Relaxed crystal structures

Pt8In2B (P4/mmm), relaxed in r2SCAN:
{"group": "P4/mmm", "cell": {"a": 3.906, "c": 11.048}, "sites": [["Pt", "2e", 0, 0.5, 0.5], ["Pt", "2g", 0, 0, 0.3157], ["Pt", "4i", 0, 0.5, 0.1197], ["In", "2h", 0.5, 0.5, 0.3073], ["B", "1a", 0, 0, 0]]}

Pt8In2Al (P4/mmm), relaxed in r2SCAN:
{"group": "P4/mmm", "cell": {"a": 4.01, "c": 11.102}, "sites": [["Pt", "2e", 0, 0.5, 0.5], ["Pt", "2g", 0, 0, 0.3247], ["Pt", "4i", 0, 0.5, 0.1343], ["In", "2h", 0.5, 0.5, 0.3132], ["Al", "1a", 0, 0, 0]]}

Os4Pt4In2P (P4/mmm), relaxed in r2SCAN:
{"group": "P4/mmm", "cell": {"a": 3.995, "c": 10.725}, "sites": [["Pt", "2e", 0, 0.5, 0.5], ["Pt", "2g", 0, 0, 0.3069], ["Os", "4i", 0, 0.5, 0.1182], ["In", "2h", 0.5, 0.5, 0.313], ["P", "1a", 0, 0, 0]]}

Rh4Pt4In2P (P4/mmm), relaxed in r2SCAN:
{"group": "P4/mmm", "cell": {"a": 3.965, "c": 10.751}, "sites": [["Pt", "2e", 0, 0.5, 0.5], ["Pt", "2g", 0, 0, 0.3144], ["Rh", "4i", 0, 0.5, 0.123], ["In", "2h", 0.5, 0.5, 0.3052], ["P", "1a", 0, 0, 0]]}

W2Pt6In2P (P4/mmm), relaxed in r2SCAN:
{"group": "P4/mmm", "cell": {"a": 3.978, "c": 11.249}, "sites": [["Pt", "2e", 0, 0.5, 0.5], ["W", "2g", 0, 0, 0.3157], ["Pt", "4i", 0, 0.5, 0.1288], ["In", "2h", 0.5, 0.5, 0.3159], ["P", "1a", 0, 0, 0]]}

W2Pt6In2P (P4/mmm), no spin, relaxed in r2SCAN:
{"group": "P4/mmm", "cell": {"a": 3.979, "c": 11.223}, "sites": [["Pt", "2e", 0, 0.5, 0.5], ["W", "2g", 0, 0, 0.3168], ["Pt", "4i", 0, 0.5, 0.1288], ["In", "2h", 0.5, 0.5, 0.315], ["P", "1a", 0, 0, 0]]}

Os8In2P (P4/mmm), relaxed in r2SCAN:
{"group": "P4/mmm", "cell": {"a": 3.985, "c": 10.595}, "sites": [["Os", "2e", 0, 0.5, 0.5], ["Os", "2g", 0, 0, 0.3162], ["Os", "4i", 0, 0.5, 0.1232], ["In", "2h", 0.5, 0.5, 0.3109], ["P", "1a", 0, 0, 0]]}

Pt8In2Si (P4/mmm), relaxed in r2SCAN:
{"group": "P4/mmm", "cell": {"a": 3.982, "c": 11.1}, "sites": [["Pt", "2e", 0, 0.5, 0.5], ["Pt", "2g", 0, 0, 0.3208], ["Pt", "4i", 0, 0.5, 0.1289], ["In", "2h", 0.5, 0.5, 0.3132], ["Si", "1a", 0, 0, 0]]}

Re8In2P (P4/mmm), relaxed in r2SCAN:
{"group": "P4/mmm", "cell": {"a": 4.135, "c": 10.235}, "sites": [["Re", "2e", 0, 0.5, 0.5], ["Re", "2g", 0, 0, 0.3423], ["Re", "4i", 0, 0.5, 0.1213], ["In", "2h", 0.5, 0.5, 0.3072], ["P", "1a", 0, 0, 0]]}
